Relaxed structures: P6/mmm YGa2(0001) on P63/mmc AlTi4N3(0001)

7 cells of YGa2(0001) on 13 of AlTi4N3(0001), with [1-540] along [7-5-20]; the film is strained by −2.5% and −2.5% in the plane and +2.6% along its normal. The learned potential PET-MAD placed the film on the substrate, for up to three pairs of terminations. DFT then relaxed up to 6 Å on each side of the interface, with the rest of the substrate held and the rest of the film rigid, and the same atoms of each slab alone.

The interface (13 Al, 42 Ga, 39 N, 52 Ti and 21 Y atoms), relaxed in r2SCAN+rVV10:
167
Lattice="-2.9785 10.3178 0 -7.4462 -7.7383 0 0 0 35.84" pbc="T T F"
Al -7.45 -4.304 6.882
Al -4.472 -4.304 6.882
Al -8.939 -1.724 6.882
Al -5.961 -1.724 6.882
Al -2.982 -1.724 6.882
Al -7.45 0.855 6.882
Al -4.472 0.855 6.882
Al -1.493 0.855 6.882
Al -8.939 3.435 6.882
Al -5.961 3.435 6.882
Al -2.982 3.435 6.882
Al -4.472 6.014 6.882
Al -2.982 8.594 6.882
Ti -5.961 -5.16 9.103
Ti -7.45 -2.581 9.103
Ti -4.472 -2.581 9.103
Ti -8.94 -0.001 9.103
Ti -5.961 -0.001 9.103
Ti -2.983 -0.001 9.103
Ti -0.004 -0.001 9.103
Ti -7.45 2.578 9.103
Ti -4.472 2.578 9.103
Ti -1.494 2.578 9.103
Ti -5.961 5.157 9.103
Ti -2.983 5.157 9.103
Ti -4.472 7.737 9.103
N -7.45 -6.019 10.256
N -5.961 -3.44 10.256
N -7.45 -0.861 10.256
N -4.471 -0.861 10.256
N -1.493 -0.861 10.256
N -8.939 1.719 10.256
N -5.961 1.719 10.256
N -2.982 1.719 10.256
N -7.45 4.298 10.256
N -4.471 4.298 10.256
N -1.493 4.298 10.256
N -5.961 6.878 10.256
N -2.982 6.878 10.256
Ti -7.453 -4.3 11.451
Ti -4.474 -4.3 11.451
Ti -8.942 -1.721 11.451
Ti -5.964 -1.721 11.451
Ti -2.985 -1.721 11.451
Ti -7.453 0.859 11.451
Ti -4.474 0.859 11.451
Ti -1.496 0.859 11.451
Ti -8.942 3.438 11.451
Ti -5.964 3.438 11.451
Ti -2.985 3.438 11.451
Ti -4.474 6.018 11.451
Ti -2.985 8.597 11.451
N -5.967 -5.167 12.688
N -7.457 -2.571 12.688
N -4.465 -2.577 12.688
N -8.948 0.009 12.71
N -5.966 0.004 12.693
N -2.967 -0.006 12.703
N -7.466 2.569 12.703
N -4.475 2.58 12.692
N -1.496 2.576 12.693
N -5.957 5.16 12.694
N -2.987 5.177 12.704
N -4.464 7.743 12.711
N -2.986 10.308 12.711
Ti -5.962 -3.438 13.927
Ti -4.463 -0.86 13.936
Ti -7.455 4.294 13.934
Ti -1.499 4.309 13.936
Ti -5.937 6.896 13.949
Ti -7.452 -6.05 13.95
Ti -1.488 -0.865 14.009
Ti -7.485 -0.844 13.952
Ti -8.953 1.717 14.009
Ti -5.955 1.74 13.953
Ti -3.005 1.721 13.954
Ti -4.465 4.281 13.956
Ti -2.983 6.891 14.003
N -7.452 -4.298 15.091
N -4.47 -4.293 15.092
N -5.964 -1.715 15.091
N -8.927 -1.704 15.193
N -2.983 -1.735 15.194
N -1.491 0.839 15.189
N -7.473 0.877 15.188
N -4.466 0.877 15.167
N -5.951 3.428 15.168
N -3.001 3.441 15.164
N -8.957 3.452 15.189
N -4.45 6.036 15.19
N -2.984 8.604 15.274
Ti -5.965 -5.111 16.249
Ti -5.961 0.005 16.166
Ti -1.494 2.589 16.169
Ti -5.963 5.163 16.168
Ti -7.415 -2.589 16.252
Ti -4.504 -2.596 16.257
Ti -2.987 -0.003 16.297
Ti -7.454 2.598 16.296
Ti -2.97 5.165 16.293
Ti -4.467 2.582 16.38
Ti -8.956 0.006 16.473
Ti -10.417 2.579 16.484
Ti -4.462 7.763 16.476
Ga -6.143 1.324 18.404
Ga -2.539 1.751 18.408
Ga -4.711 4.672 18.407
Ga -7.823 -4.74 18.451
Ga -6.155 -1.166 18.452
Ga -6.866 5.919 18.455
Ga -5.758 -5.948 18.705
Ga -8.224 -2.353 18.73
Ga -3.89 -2.012 18.729
Ga -2.005 -0.581 18.678
Ga -8.43 2.021 18.688
Ga -2.961 6.303 18.675
Ga -2.977 8.607 18.843
Ga -4.466 2.586 19.572
Y -5.958 -3.44 20.576
Y -4.221 0.088 20.741
Y -6.751 3.624 20.736
Y -2.423 4.045 20.741
Y -8.3 -0.145 20.764
Y -0.187 0.624 20.766
Y -4.908 7.277 20.768
Ga -4.464 2.584 22.502
Ga -7.865 -4.787 22.703
Ga -6.17 -1.103 22.716
Ga -6.81 5.904 22.723
Ga -2.121 -0.718 22.759
Ga -8.499 2.203 22.762
Ga -2.779 6.266 22.766
Ga -5.747 -5.767 22.893
Ga -8.078 -2.453 22.899
Ga -4.044 -2.086 22.892
Ga -6.364 1.23 22.948
Ga -4.692 4.906 22.949
Ga -2.977 8.601 22.87
Ga -2.344 1.618 22.961
Y -5.956 -3.436 24.893
Y -8.296 -0.119 24.893
Y -4.254 0.249 24.893
Y -0.211 0.618 24.893
Y -6.594 3.566 24.893
Y -2.552 3.934 24.893
Y -4.892 7.25 24.893
Ga -5.744 -5.769 26.994
Ga -7.871 -4.787 26.983
Ga -8.085 -2.453 26.994
Ga -4.042 -2.084 26.994
Ga -6.169 -1.103 26.983
Ga -2.127 -0.734 26.983
Ga -6.383 1.232 26.994
Ga -2.34 1.6 26.994
Ga -8.51 2.214 26.983
Ga -4.467 2.582 26.983
Ga -4.681 4.917 26.994
Ga -6.808 5.899 26.983
Ga -2.765 6.267 26.983
Ga -2.979 8.602 26.994
Y -5.962 -3.436 28.969
Y -8.302 -0.12 28.969
Y -4.26 0.249 28.969
Y -0.218 0.618 28.969
Y -6.6 3.565 28.969
Y -2.558 3.934 28.969
Y -4.898 7.25 28.969

The strained slab of P6/mmm YGa2(0001) alone (42 Ga and 21 Y atoms), relaxed in r2SCAN+rVV10:
63
Lattice="-2.9785 10.3178 0 -7.4462 -7.7383 0 0 0 24" pbc="T T F"
Ga -5.729 -5.781 6.882
Ga -7.869 -4.788 6.905
Ga -8.07 -2.464 6.877
Ga -4.028 -2.096 6.881
Ga -6.167 -1.103 6.908
Ga -2.125 -0.735 6.905
Ga -6.368 1.221 6.88
Ga -2.325 1.589 6.875
Ga -8.507 2.213 6.907
Ga -4.465 2.582 6.906
Ga -4.666 4.906 6.881
Ga -6.805 5.898 6.909
Ga -2.763 6.267 6.907
Ga -2.964 8.591 6.879
Y -5.951 -3.441 8.804
Y -8.29 -0.125 8.804
Y -4.247 0.245 8.804
Y -0.207 0.613 8.804
Y -6.587 3.56 8.804
Y -2.545 3.928 8.804
Y -4.885 7.246 8.804
Ga -5.736 -5.776 10.865
Ga -8.076 -2.46 10.866
Ga -4.034 -2.091 10.865
Ga -6.374 1.225 10.866
Ga -2.332 1.594 10.868
Ga -4.672 4.91 10.866
Ga -2.97 8.595 10.866
Ga -7.867 -4.791 11.029
Ga -6.165 -1.106 11.03
Ga -2.122 -0.738 11.029
Ga -8.505 2.21 11.03
Ga -4.463 2.579 11.028
Ga -6.803 5.895 11.03
Ga -2.761 6.264 11.03
Y -5.951 -3.438 13.023
Y -8.292 -0.122 13.023
Y -4.249 0.247 13.023
Y -0.207 0.615 13.023
Y -6.59 3.563 13.023
Y -2.547 3.932 13.023
Y -4.888 7.248 13.023
Ga -5.74 -5.772 15.124
Ga -7.867 -4.79 15.114
Ga -8.08 -2.455 15.124
Ga -4.038 -2.087 15.124
Ga -6.165 -1.105 15.114
Ga -2.123 -0.736 15.114
Ga -6.378 1.23 15.124
Ga -2.336 1.598 15.124
Ga -8.505 2.212 15.114
Ga -4.463 2.58 15.114
Ga -4.676 4.915 15.124
Ga -6.803 5.896 15.114
Ga -2.761 6.265 15.114
Ga -2.974 8.6 15.124
Y -5.958 -3.438 17.099
Y -8.298 -0.122 17.099
Y -4.256 0.247 17.099
Y -0.213 0.615 17.099
Y -6.596 3.563 17.099
Y -2.554 3.932 17.099
Y -4.894 7.248 17.099

The interface (13 Al, 42 Ga, 39 N, 52 Ti and 21 Y atoms), relaxed in r2SCAN+rVV10:
167
Lattice="-2.9785 10.3178 0 -7.4462 -7.7383 0 0 0 35.84" pbc="T T F"
Al -7.45 -4.304 6.697
Al -4.472 -4.304 6.697
Al -8.939 -1.724 6.697
Al -5.961 -1.724 6.697
Al -2.982 -1.724 6.697
Al -7.45 0.855 6.697
Al -4.472 0.855 6.697
Al -1.493 0.855 6.697
Al -8.939 3.435 6.697
Al -5.961 3.435 6.697
Al -2.982 3.435 6.697
Al -4.472 6.014 6.697
Al -2.982 8.594 6.697
Ti -5.961 -5.16 8.918
Ti -7.45 -2.581 8.918
Ti -4.472 -2.581 8.918
Ti -8.94 -0.001 8.918
Ti -5.961 -0.001 8.918
Ti -2.983 -0.001 8.918
Ti -0.004 -0.001 8.918
Ti -7.45 2.578 8.918
Ti -4.472 2.578 8.918
Ti -1.494 2.578 8.918
Ti -5.961 5.157 8.918
Ti -2.983 5.157 8.918
Ti -4.472 7.737 8.918
N -7.45 -6.019 10.07
N -5.961 -3.44 10.07
N -7.45 -0.861 10.07
N -4.471 -0.861 10.07
N -1.493 -0.861 10.07
N -8.939 1.719 10.07
N -5.961 1.719 10.07
N -2.982 1.719 10.07
N -7.45 4.298 10.07
N -4.471 4.298 10.07
N -1.493 4.298 10.07
N -5.961 6.878 10.07
N -2.982 6.878 10.07
Ti -7.453 -4.3 11.266
Ti -4.474 -4.3 11.266
Ti -8.942 -1.721 11.266
Ti -5.964 -1.721 11.266
Ti -2.985 -1.721 11.266
Ti -7.453 0.859 11.266
Ti -4.474 0.859 11.266
Ti -1.496 0.859 11.266
Ti -8.942 3.438 11.266
Ti -5.964 3.438 11.266
Ti -2.985 3.438 11.266
Ti -4.474 6.018 11.266
Ti -2.985 8.597 11.266
N -5.961 -5.165 12.513
N -7.451 -2.582 12.498
N -4.467 -2.58 12.51
N -8.943 0.009 12.503
N -5.954 0.005 12.506
N -2.979 0.002 12.518
N -0.008 0.001 12.518
N -7.448 2.584 12.515
N -4.471 2.583 12.517
N -1.497 2.573 12.511
N -5.964 5.16 12.519
N -2.992 5.161 12.507
N -4.478 7.744 12.516
Ti -7.449 -0.854 13.733
Ti -1.502 4.296 13.745
Ti -7.455 -6.021 13.779
Ti -5.958 -3.444 13.753
Ti -4.465 -0.862 13.766
Ti -1.494 -0.856 13.789
Ti -8.939 1.729 13.772
Ti -5.962 1.726 13.775
Ti -2.986 1.72 13.784
Ti -7.449 4.301 13.787
Ti -4.479 4.3 13.782
Ti -5.96 6.877 13.784
Ti -2.989 6.883 13.758
N -8.94 -1.71 14.935
N -5.956 -1.721 14.943
N -7.455 -4.299 14.958
N -4.469 -4.302 14.998
N -2.979 -1.717 14.992
N -7.44 0.871 14.966
N -4.466 0.863 14.987
N -1.495 0.864 14.995
N -8.937 3.445 15.003
N -5.958 3.448 15.023
N -2.99 3.447 14.983
N -4.474 6.029 14.995
N -2.977 8.611 14.979
Ti -7.457 -2.559 16.022
Ti -8.909 -0.001 16.047
Ti -7.44 -7.729 16.149
Ti -5.979 -5.132 16.115
Ti -4.497 -2.577 16.096
Ti -5.964 -0.017 16.062
Ti -7.439 2.579 16.142
Ti -1.497 2.62 16.102
Ti -2.961 5.191 16.071
Ti -4.45 7.757 16.135
Ti -2.987 0.003 16.151
Ti -4.463 2.588 16.155
Ti -5.955 5.181 16.172
Y -3.195 -2.443 18.93
Y -9.573 0.514 18.937
Y -5.538 0.903 18.931
Y -1.502 1.253 18.937
Y -7.864 4.211 18.929
Y -3.847 4.577 18.928
Y -7.253 -2.797 18.96
Ga -3.405 -0.106 20.82
Ga -5.128 -3.779 20.92
Ga -7.442 -0.468 20.92
Ga -9.801 2.853 20.866
Ga -1.716 3.593 20.891
Ga -4.042 6.921 20.919
Ga -7.665 1.873 21.022
Ga -5.747 3.22 21.023
Ga -5.964 5.557 20.974
Ga -7.04 -5.13 21.117
Ga -5.321 -1.449 21.131
Ga -3.627 2.234 21.082
Ga -1.92 5.928 21.083
Ga -1.282 -1.071 21.172
Y -7.245 -2.795 23.106
Y -3.197 -2.444 23.1
Y -9.568 0.518 23.1
Y -5.539 0.887 23.104
Y -1.504 1.258 23.102
Y -7.875 4.204 23.101
Y -3.837 4.579 23.099
Ga -7.026 -5.131 25.188
Ga -5.112 -3.781 25.169
Ga -5.324 -1.446 25.188
Ga -1.282 -1.078 25.188
Ga -7.452 -0.464 25.169
Ga -3.41 -0.096 25.169
Ga -7.665 1.87 25.188
Ga -3.622 2.239 25.188
Ga -9.792 2.852 25.169
Ga -5.75 3.221 25.169
Ga -1.708 3.589 25.169
Ga -5.963 5.555 25.188
Ga -1.92 5.923 25.188
Ga -4.048 6.906 25.169
Y -7.238 -2.799 27.26
Y -3.196 -2.431 27.26
Y -9.578 0.517 27.26
Y -5.536 0.885 27.26
Y -1.494 1.254 27.26
Y -7.876 4.202 27.26
Y -3.834 4.57 27.26
Ga -7.03 -5.135 29.171
Ga -5.115 -3.784 29.16
Ga -5.328 -1.45 29.171
Ga -1.285 -1.081 29.171
Ga -7.455 -0.468 29.16
Ga -3.413 -0.099 29.16
Ga -7.668 1.866 29.171
Ga -3.626 2.235 29.171
Ga -9.795 2.849 29.16
Ga -5.753 3.217 29.16
Ga -1.711 3.586 29.16
Ga -5.966 5.551 29.171
Ga -1.924 5.92 29.171
Ga -4.051 6.902 29.16

The strained slab of P6/mmm YGa2(0001) alone (42 Ga and 21 Y atoms), relaxed in r2SCAN+rVV10:
63
Lattice="-2.9785 10.3178 0 -7.4462 -7.7383 0 0 0 24" pbc="T T F"
Y -7.246 -2.797 6.884
Y -3.204 -2.428 6.884
Y -9.588 0.519 6.884
Y -5.544 0.887 6.884
Y -1.503 1.256 6.884
Y -7.886 4.205 6.885
Y -3.842 4.574 6.884
Ga -5.119 -3.778 8.734
Ga -7.459 -0.462 8.731
Ga -3.416 -0.093 8.734
Ga -9.798 2.854 8.732
Ga -5.757 3.223 8.73
Ga -1.714 3.591 8.732
Ga -4.055 6.908 8.735
Ga -7.036 -5.132 9.04
Ga -5.334 -1.446 9.038
Ga -1.292 -1.078 9.039
Ga -7.674 1.87 9.042
Ga -3.632 2.239 9.038
Ga -5.972 5.555 9.037
Ga -1.93 5.923 9.041
Y -7.245 -2.795 11
Y -3.205 -2.426 11
Y -9.586 0.522 11
Y -5.542 0.891 11
Y -1.503 1.26 11
Y -7.883 4.208 11
Y -3.843 4.574 11
Ga -7.031 -5.127 13.095
Ga -5.117 -3.776 13.076
Ga -5.33 -1.442 13.095
Ga -1.287 -1.074 13.095
Ga -7.457 -0.46 13.076
Ga -3.415 -0.091 13.076
Ga -7.67 1.874 13.095
Ga -3.628 2.243 13.095
Ga -9.798 2.857 13.076
Ga -5.755 3.225 13.076
Ga -1.713 3.594 13.076
Ga -5.968 5.559 13.095
Ga -1.925 5.928 13.095
Ga -4.053 6.91 13.076
Y -7.243 -2.795 15.167
Y -3.201 -2.427 15.167
Y -9.583 0.521 15.167
Y -5.541 0.89 15.167
Y -1.499 1.258 15.167
Y -7.881 4.206 15.167
Y -3.839 4.575 15.167
Ga -7.035 -5.131 17.078
Ga -5.12 -3.78 17.068
Ga -5.333 -1.446 17.078
Ga -1.291 -1.077 17.078
Ga -7.46 -0.464 17.068
Ga -3.418 -0.095 17.068
Ga -7.673 1.871 17.078
Ga -3.631 2.239 17.078
Ga -9.8 2.853 17.068
Ga -5.758 3.221 17.068
Ga -1.716 3.59 17.068
Ga -5.971 5.556 17.078
Ga -1.929 5.924 17.078
Ga -4.056 6.906 17.068
